Relaxed surfaces of HoZn2 (Imma)

Miller indices refer to the conventional cell with roughly a = 4.5 Å, b = 7.0 Å, c = 7.6 Å. A slab's termination, or an adsorbate's site, needn't be the most stable one. Unless it was free, the lattice is the bulk crystal's, which may come from another functional.

A (011) slab (4 Ho and 8 Zn atoms), relaxed in r2SCAN:
12
Lattice="4.405 0 0 2.2025 5.1295 0 0 0 23.4465" pbc="T T F"
Ho 4.405 3.078 7.814
Zn 2.203 5.095 7.893
Zn 2.203 0.972 8.47
Zn 2.203 3.175 9.759
Zn 4.405 4.107 10.638
Ho 4.405 1.078 10.656
Zn 2.203 0.331 12.809
Ho 2.203 3.361 12.791
Zn 4.405 1.263 13.688
Zn 4.405 3.466 14.976
Ho 2.203 1.36 15.632
Zn 2.203 4.473 15.553

A (011) slab with H added as an adsorbate (1 H, 12 Ho and 24 Zn atoms), relaxed in r2SCAN with the first 18 atoms held:
37
Lattice="6.6075 5.1295 0 -6.6075 5.1295 0 0 0 23.4465" pbc="T T F"
Ho 0 3.078 6.564
Zn -2.203 5.095 6.643
Zn 2.203 5.095 6.643
Ho -2.203 8.208 6.564
Ho 2.203 8.208 6.564
Zn 0 10.225 6.643
Zn -4.405 6.101 7.22
Zn 0 6.101 7.22
Zn 4.405 6.101 7.22
Zn -2.203 3.175 8.509
Zn 2.203 3.175 8.509
Zn 0 8.305 8.509
Ho 0 1.078 9.406
Zn -4.405 4.107 9.388
Zn 0 4.107 9.388
Zn 4.405 4.107 9.388
Ho -2.203 6.207 9.406
Ho 2.203 6.207 9.406
Ho -2.199 3.368 11.543
Ho 2.202 3.368 11.542
Zn -4.388 5.47 11.551
Zn 0.002 5.472 11.581
Zn 4.391 5.469 11.552
Ho 0.002 8.539 11.612
Zn 0.002 1.288 12.345
Zn -2.218 6.411 12.464
Zn 2.222 6.41 12.464
Zn 0.002 3.509 13.682
Zn -4.388 3.444 13.769
Zn 4.394 3.446 13.768
Zn -2.222 4.487 14.315
Zn 2.228 4.487 14.316
Ho -4.526 6.467 14.411
Ho 0.003 6.46 14.406
Ho 4.532 6.467 14.412
Zn 0.003 9.509 14.415
H 0.006 0.663 15.381

A (011) slab with S added as an adsorbate (12 Ho, 1 S and 24 Zn atoms), relaxed in r2SCAN with the first 18 atoms held:
37
Lattice="6.6075 5.1295 0 -6.6075 5.1295 0 0 0 23.4465" pbc="T T F"
Ho 0 3.078 6.564
Zn -2.203 5.095 6.643
Zn 2.203 5.095 6.643
Ho -2.203 8.208 6.564
Ho 2.203 8.208 6.564
Zn 0 10.225 6.643
Zn -4.405 6.101 7.22
Zn 0 6.101 7.22
Zn 4.405 6.101 7.22
Zn -2.203 3.175 8.509
Zn 2.203 3.175 8.509
Zn 0 8.305 8.509
Ho 0 1.078 9.406
Zn -4.405 4.107 9.388
Zn 0 4.107 9.388
Zn 4.405 4.107 9.388
Ho -2.203 6.207 9.406
Ho 2.203 6.207 9.406
Ho -2.227 3.34 11.539
Ho 0.025 8.47 11.539
Ho 2.203 3.429 11.636
Zn -4.405 5.497 11.559
Zn -0.023 5.457 11.56
Zn 4.428 5.457 11.56
Zn 2.203 6.42 12.341
Zn -0.022 1.284 12.45
Zn -2.181 6.414 12.45
Zn -4.405 3.513 13.664
Zn -0.015 3.464 13.712
Zn 4.42 3.464 13.712
Zn -2.178 4.51 14.274
Zn -0.024 9.639 14.274
Ho -4.405 6.454 14.382
Zn 2.203 4.32 14.462
Ho 0.118 6.48 14.502
Ho 4.287 6.48 14.502
S 2.203 6.035 16.039

A (011) slab with S added as an adsorbate (12 Ho, 1 S and 24 Zn atoms), relaxed in r2SCAN with the first 18 atoms held:
37
Lattice="6.6075 5.1295 0 -6.6075 5.1295 0 0 0 23.4465" pbc="T T F"
Ho 0 3.078 6.564
Zn -2.203 5.095 6.643
Zn 2.203 5.095 6.643
Ho -2.203 8.208 6.564
Ho 2.203 8.208 6.564
Zn 0 10.225 6.643
Zn -4.405 6.101 7.22
Zn 0 6.101 7.22
Zn 4.405 6.101 7.22
Zn -2.203 3.175 8.509
Zn 2.203 3.175 8.509
Zn 0 8.305 8.509
Ho 0 1.078 9.406
Zn -4.405 4.107 9.388
Zn 0 4.107 9.388
Zn 4.405 4.107 9.388
Ho -2.203 6.207 9.406
Ho 2.203 6.207 9.406
Ho 2.179 3.38 11.502
Ho 0.064 8.46 11.497
Ho -2.199 3.326 11.561
Zn 4.424 5.432 11.591
Zn -4.399 5.466 11.611
Zn -0.027 5.462 11.552
Zn 0.044 1.316 12.446
Zn -2.206 6.363 12.434
Zn 2.21 6.364 12.481
Zn -2.062 8.656 13.443
Zn 0.014 3.468 13.716
Zn -4.301 3.4 13.792
Zn 0.238 9.699 14.169
Zn -2.159 4.458 14.342
Zn 2.09 4.577 14.307
Ho -0.061 6.583 14.41
Ho 4.452 6.346 14.479
Ho -4.192 6.706 14.551
S 3.8 3.798 15.714
